Relaxed structures: P213 CoSi(100) on Fm-3m Cu(111)

3 cells of CoSi(100) on 10 of Cu(111), with [010] along [1-21]; the film is strained by −0.1% and −3.9% in the plane and +1.9% along its normal. The learned potential PET-MAD placed the film on the substrate, for up to three pairs of terminations. DFT then relaxed up to 6 Å on each side of the interface, with the rest of the substrate held and the rest of the film rigid, and the same atoms of each slab alone.

The interface (36 Co, 60 Cu and 36 Si atoms), relaxed in r2SCAN+rVV10:
132
Lattice="0 4.3716 0 -12.6197 0 0 0 0 38.4" pbc="T T F"
Cu -11.357 0.724 7.228
Cu -8.833 0.724 7.228
Cu -6.309 0.724 7.228
Cu -3.785 0.724 7.228
Cu -1.261 0.724 7.228
Cu -10.095 2.909 7.228
Cu -7.571 2.909 7.228
Cu -5.047 2.909 7.228
Cu -2.523 2.909 7.228
Cu 0.001 2.909 7.228
Cu -10.096 1.452 9.255
Cu -7.572 1.452 9.255
Cu -5.048 1.452 9.255
Cu -2.524 1.452 9.255
Cu 0 1.452 9.255
Cu -11.358 3.638 9.255
Cu -8.834 3.638 9.255
Cu -6.31 3.638 9.255
Cu -3.786 3.638 9.255
Cu -1.262 3.638 9.255
Cu -12.615 0.002 11.288
Cu -10.091 0.002 11.288
Cu -7.567 0.002 11.288
Cu -5.043 0.002 11.288
Cu -2.519 0.002 11.288
Cu -11.353 2.188 11.288
Cu -8.829 2.188 11.288
Cu -6.305 2.188 11.288
Cu -3.781 2.188 11.288
Cu -1.257 2.188 11.288
Cu -11.355 0.717 13.334
Cu -8.825 0.728 13.32
Cu -3.784 0.721 13.322
Cu -1.254 0.73 13.342
Cu -12.618 2.906 13.35
Cu -10.092 2.923 13.33
Cu -7.562 2.907 13.335
Cu -2.516 2.918 13.329
Cu -6.305 0.725 13.355
Cu -5.044 2.917 13.351
Cu -10.092 1.486 15.338
Cu -12.584 1.423 15.405
Cu -7.58 1.432 15.402
Cu -5.013 1.465 15.384
Cu -2.551 1.467 15.355
Cu -11.377 3.612 15.406
Cu -6.336 3.64 15.406
Cu -3.759 3.627 15.389
Cu -8.801 3.657 15.355
Cu -1.253 3.675 15.386
Cu -10.088 0.045 17.268
Cu -1.264 2.199 17.282
Cu -5.031 4.355 17.329
Cu -2.536 0.092 17.42
Cu -6.314 2.146 17.368
Cu -8.819 2.26 17.401
Cu -11.373 2.124 17.539
Cu -12.568 4.29 17.605
Cu -7.594 0.029 17.709
Cu -3.755 2.247 17.733
Si -9.417 1.066 19.319
Si -5.223 1.134 19.342
Si -1.013 1.096 19.336
Co -10.224 3.27 19.36
Co -5.997 3.332 19.397
Co -1.806 3.275 19.376
Si -12.311 3.194 20.074
Si -8.103 3.221 20.052
Si -3.885 3.236 20.119
Co -11.5 1.053 20.205
Co -7.298 1.096 20.224
Co -3.08 1.08 20.222
Co -9.37 0.151 21.49
Co -5.162 0.186 21.511
Co -0.956 0.153 21.501
Si -10.211 2.383 21.528
Si -6.003 2.414 21.541
Si -1.794 2.39 21.547
Si -11.512 0.187 22.373
Si -7.309 0.199 22.375
Si -3.098 0.201 22.386
Co -12.351 2.32 22.436
Co -8.155 2.33 22.433
Co -3.94 2.335 22.439
Co -10.247 3.244 23.721
Co -1.834 3.245 23.727
Co -6.041 3.251 23.726
Si -9.412 1.007 23.773
Si -5.206 1.014 23.777
Si -0.996 1.008 23.776
Si -12.316 3.195 24.613
Si -8.109 3.195 24.613
Si -3.902 3.195 24.613
Co -11.474 1.062 24.657
Co -7.268 1.062 24.657
Co -3.061 1.062 24.657
Co -9.377 0.144 25.955
Co -5.17 0.144 25.955
Co -0.963 0.144 25.955
Si -10.216 2.377 26.002
Si -6.01 2.377 26.002
Si -1.803 2.377 26.002
Si -11.521 0.199 26.833
Si -7.314 0.199 26.833
Si -3.107 0.199 26.833
Co -12.357 2.336 26.871
Co -8.15 2.336 26.871
Co -3.944 2.336 26.871
Co -10.26 3.244 28.144
Co -6.053 3.244 28.144
Co -1.847 3.244 28.144
Si -9.412 1.014 28.211
Si -5.206 1.014 28.211
Si -0.999 1.014 28.211
Co -11.478 1.051 29.041
Co -7.272 1.051 29.041
Co -3.065 1.051 29.041
Si -12.315 3.187 29.067
Si -8.109 3.187 29.067
Si -3.902 3.187 29.067
Co -9.412 0.151 30.324
Co -5.206 0.151 30.324
Co -0.999 0.151 30.324
Si -10.231 2.374 30.523
Si -6.024 2.374 30.523
Si -1.818 2.374 30.523
Co -12.332 2.316 31.19
Co -8.126 2.316 31.19
Co -3.919 2.316 31.19
Si -11.546 0.131 31.259
Si -7.339 0.131 31.259
Si -3.133 0.131 31.259

The strained slab of P213 CoSi(100) alone (36 Co and 36 Si atoms), relaxed in r2SCAN+rVV10:
72
Lattice="0 4.3716 0 -12.6197 0 0 0 0 25.6" pbc="T T F"
Si -9.423 1.115 6.842
Si -5.216 1.115 6.841
Si -1.009 1.115 6.842
Co -10.204 3.3 6.878
Co -5.998 3.301 6.878
Co -1.791 3.301 6.878
Si -12.303 3.233 7.57
Si -8.096 3.233 7.57
Si -3.89 3.233 7.57
Co -11.5 1.086 7.732
Co -7.294 1.086 7.732
Co -3.087 1.086 7.732
Co -9.362 0.187 9.017
Co -5.155 0.187 9.017
Co -0.949 0.187 9.017
Si -10.198 2.415 9.023
Si -5.991 2.415 9.023
Si -1.785 2.415 9.023
Si -11.501 0.211 9.876
Si -7.295 0.211 9.876
Si -3.088 0.211 9.876
Co -12.347 2.35 9.923
Co -8.14 2.35 9.923
Co -3.934 2.35 9.923
Co -10.238 3.256 11.224
Co -6.032 3.256 11.224
Co -1.825 3.256 11.224
Si -9.403 1.024 11.267
Si -5.197 1.024 11.267
Si -0.99 1.024 11.267
Si -12.308 3.211 12.106
Si -8.101 3.211 12.106
Si -3.895 3.211 12.106
Co -11.466 1.077 12.151
Co -7.26 1.077 12.151
Co -3.053 1.077 12.151
Co -9.369 0.16 13.448
Co -5.162 0.16 13.448
Co -0.956 0.16 13.448
Si -10.208 2.393 13.495
Si -6.002 2.393 13.495
Si -1.795 2.393 13.495
Si -11.513 0.215 14.326
Si -7.306 0.215 14.326
Si -3.1 0.215 14.326
Co -12.349 2.351 14.364
Co -8.143 2.351 14.364
Co -3.936 2.351 14.364
Co -10.252 3.26 15.637
Co -6.045 3.26 15.637
Co -1.839 3.26 15.637
Si -9.405 1.029 15.704
Si -5.198 1.029 15.704
Si -0.992 1.029 15.704
Co -11.471 1.066 16.534
Co -7.264 1.066 16.534
Co -3.058 1.066 16.534
Si -12.307 3.203 16.561
Si -8.101 3.203 16.561
Si -3.894 3.203 16.561
Co -9.405 0.167 17.817
Co -5.198 0.167 17.817
Co -0.992 0.167 17.817
Si -10.223 2.39 18.016
Si -6.017 2.39 18.016
Si -1.81 2.39 18.016
Co -12.325 2.331 18.683
Co -8.118 2.331 18.683
Co -3.912 2.331 18.683
Si -11.538 0.146 18.752
Si -7.332 0.146 18.752
Si -3.125 0.146 18.752
